Relaxed crystal structures

K2Zn2O3 (P21/c), relaxed in HSE06:
{"group": "P2_1/c", "cell": {"a": 5.873, "b": 6.194, "c": 6.334, "beta": 114.36}, "sites": [["K", "4e", 0.1845, 0.1312, 0.4273], ["Zn", "4e", 0.3336, 0.611, 0.5741], ["O", "2a", 0, 0, 0], ["O", "4e", 0.412, 0.6406, 0.2937]]}
